Relaxed point defects in CuCd2GaS4 (P2)

Each is one defect in a periodic cell, named by the atoms that it adds and removes. Nearby atoms may have rearranged, and its site needn't be the most stable one. Unless it was free, the lattice is the bulk crystal's, which may come from another functional.

In in place of one Cd atom (Cd15Cu8Ga8InS32, charge +1), loosely relaxed in r2SCAN:
64
Lattice="-0.0751 0 -11.2555 11.1161 0 -5.5532 -0.0376 -11.1465 -5.6278" pbc="T T T"
Ga 11.009 -8.642 -19.597
S 6.953 -7.343 -18.353
S 9.522 -4.568 -18.326
S 4.167 -9.777 -18.165
S 9.735 -9.781 -18.131
Cu -0.108 -11.132 -16.876
Cu 2.678 -8.602 -16.867
Cd 5.478 -5.932 -16.859
Cu 5.451 -11.123 -16.831
Cu 8.256 -8.584 -16.826
Cd 8.251 -2.861 -16.839
S 1.216 -9.81 -15.53
S 6.767 -9.781 -15.528
S 9.754 -1.4 -15.518
S 3.992 -7.331 -15.347
S 9.568 -7.339 -15.304
S 6.988 -4.57 -15.33
Ga 5.502 -8.643 -14.057
Ga 2.701 -5.933 -14.052
Cd 5.486 -2.867 -14.056
Ga 8.274 -5.941 -14.019
Cd 11.046 -2.88 -14.022
Cd 8.233 -0.036 -14.012
S 1.417 -7.336 -12.755
S 6.985 -7.345 -12.72
S 3.987 -4.563 -12.734
S 9.559 -4.565 -12.7
S 4.173 -9.816 -12.577
S 9.798 -9.773 -12.485
S 1.196 -1.407 -12.527
S 6.738 -1.414 -12.481
Cu -0.072 -11.114 -11.264
Cd -0.075 -5.93 -11.255
Cd 2.695 -2.885 -11.254
Cu 5.489 -11.136 -11.227
Cu 2.716 -8.59 -11.236
Cu 8.293 -8.592 -11.198
Cd 5.51 -5.93 -11.223
Cd 8.286 -2.861 -11.215
S 1.224 -9.768 -9.94
S 6.777 -9.771 -9.919
S 4.175 -1.366 -9.894
S 9.827 -1.417 -9.927
S 4.028 -7.338 -9.728
S 9.612 -7.34 -9.682
S 1.452 -4.57 -9.727
S 7.026 -4.566 -9.702
Ga -0.051 -8.662 -8.439
Ga 5.519 -8.662 -8.406
Ga 2.736 -5.955 -8.425
Ga 8.313 -5.94 -8.385
Cd 5.539 -2.882 -8.397
In 2.725 -0.031 -8.421
Cd 8.341 -0.037 -8.394
S 1.454 -7.344 -7.118
S 4.019 -4.573 -7.118
S 1.269 -1.362 -6.949
S 6.811 -1.398 -6.886
Cd -0.032 -5.926 -5.638
Cd 2.763 -2.886 -5.617
S 4.249 -1.411 -4.322
S 1.486 -4.565 -4.111
Cd -0.016 -2.866 -2.816
Cd 2.766 -0.033 -2.798

In in place of one Cd atom (Cd15Cu8Ga8InS32, charge -1), relaxed in r2SCAN:
64
Lattice="-0.0751 0 -11.2555 11.1161 0 -5.5532 -0.0376 -11.1465 -5.6278" pbc="T T T"
S 6.947 -7.37 -18.348
S 9.536 -4.586 -18.304
S 9.765 -9.798 -18.137
S 4.139 -9.75 -18.144
Cd 5.3 -6.035 -16.97
Cu 2.608 -8.532 -16.892
Cu 5.418 -11.132 -16.849
Cu 8.254 -8.626 -16.85
Cd 8.217 -2.902 -16.817
S 1.189 -9.773 -15.56
S 9.74 -1.392 -15.575
S 6.762 -9.814 -15.541
S 6.773 -4.617 -15.519
S 9.535 -7.355 -15.353
S 3.987 -7.389 -15.289
Ga 8.102 -5.955 -14.212
Ga -0.088 -8.652 -14.079
Cd 11.047 -2.877 -14.06
Ga 5.49 -8.724 -14.031
Ga 11.058 -8.625 -13.974
Cd 5.475 -2.9 -14.036
Cd 8.264 -0.041 -14.023
Ga 2.884 -5.958 -13.869
S 9.237 -4.426 -13.079
S 6.998 -7.382 -12.78
S 1.445 -7.352 -12.727
S 4.202 -9.813 -12.529
S 9.778 -9.778 -12.514
S 4.205 -4.635 -12.533
S 1.199 -1.4 -12.5
S 6.74 -1.389 -12.505
Cd -0.068 -5.963 -11.263
Cd 2.75 -2.901 -11.29
Cd 8.289 -2.889 -11.263
Cu 5.542 -11.122 -11.217
Cu 11.075 -11.099 -11.181
Cu 2.718 -8.62 -11.219
Cu 8.353 -8.543 -11.193
Cu 11.076 -0.011 -11.179
Cd 5.675 -6.052 -11.086
In 11.028 -5.272 -11.108
S 1.197 -9.777 -9.922
S 6.819 -9.744 -9.919
S 9.807 -1.464 -9.906
S 4.209 -1.428 -9.928
S 1.444 -4.582 -9.775
S 4.023 -7.375 -9.699
S 9.671 -7.323 -9.689
S 7.109 -4.581 -9.642
Ga 5.522 -8.696 -8.396
Ga 2.669 -5.989 -8.441
Ga 8.374 -6.003 -8.365
Cd 5.534 -2.891 -8.428
Cd 2.708 -0.053 -8.417
Cd 8.331 -0.058 -8.405
S 3.957 -4.573 -7.179
S 1.347 -7.262 -7.096
S 1.221 -1.458 -6.914
S 6.813 -1.422 -6.89
Cd 2.791 -2.857 -5.601
S 4.296 -1.369 -4.296
S 1.886 -4.396 -3.756
Cd 0.02 -2.896 -2.808
Cd 2.756 -0.038 -2.785

In in place of one Cd atom (Cd15Cu8Ga8InS32, atomic moments summing to 0.7 μB), loosely relaxed in r2SCAN:
64
Lattice="-0.0751 0 -11.2555 11.1161 0 -5.5532 -0.0376 -11.1465 -5.6278" pbc="T T T"
S 6.953 -7.347 -18.348
S 9.533 -4.579 -18.324
S 4.163 -9.759 -18.155
S 9.751 -9.782 -18.132
Cu 2.653 -8.563 -16.877
Cd 5.402 -5.968 -16.902
Cu 5.442 -11.131 -16.848
Cu 11.037 -11.141 -16.814
Cu 8.254 -8.602 -16.833
Cd 8.24 -2.882 -16.842
S 1.187 -9.772 -15.567
S 9.75 -1.409 -15.551
S 6.76 -9.789 -15.536
S 6.903 -4.586 -15.41
S 3.998 -7.355 -15.323
S 9.556 -7.341 -15.332
Ga -0.07 -8.669 -14.059
Ga 8.188 -5.956 -14.109
Ga 5.49 -8.69 -14.03
Ga 11.047 -8.665 -14.005
Ga 2.789 -5.961 -13.962
Cd 5.483 -2.88 -14.042
Cd 11.053 -2.863 -14.027
Cd 8.265 -0.034 -14.027
S 9.409 -4.517 -12.848
S 6.993 -7.356 -12.742
S 1.427 -7.345 -12.734
S 4.069 -4.59 -12.654
S 4.204 -9.79 -12.535
S 9.784 -9.777 -12.506
S 1.199 -1.406 -12.518
S 6.753 -1.396 -12.51
Cd -0.068 -5.942 -11.262
Cd 2.72 -2.883 -11.252
Cu 5.515 -11.124 -11.217
Cu 11.076 -11.122 -11.18
Cu 2.723 -8.601 -11.228
Cu 8.333 -8.559 -11.19
Cd 5.579 -5.97 -11.175
Cd 8.269 -2.852 -11.22
S 1.212 -9.78 -9.941
S 6.806 -9.751 -9.916
S 4.219 -1.423 -9.937
S 9.804 -1.433 -9.904
S 4.031 -7.344 -9.719
S 9.641 -7.326 -9.691
S 1.44 -4.579 -9.741
S 7.056 -4.57 -9.676
Ga 5.524 -8.668 -8.404
Ga 2.719 -5.959 -8.439
Ga 8.328 -5.955 -8.376
Cd 5.522 -2.876 -8.414
Cd 2.727 -0.047 -8.422
Cd 8.309 -0.048 -8.393
S 1.416 -7.327 -7.114
S 3.988 -4.572 -7.134
S 1.224 -1.432 -6.911
S 6.803 -1.415 -6.875
In -0.031 -5.715 -5.634
Cd 2.768 -2.852 -5.61
S 4.272 -1.395 -4.302
S 1.642 -4.518 -3.96
Cd -0.006 -2.863 -2.807
Cd 2.766 -0.032 -2.789
